Relaxed crystal structures

Ba2ZnCl6 (Fm-3m), relaxed in r2SCAN+rVV10:
{"group": "Fm-3m", "cell": {"a": 9.605}, "sites": [["Ba", "8c", 0.25, 0.25, 0.25], ["Zn", "4a", 0, 0, 0], ["Cl", "24e", 0.2502, 0, 0]]}
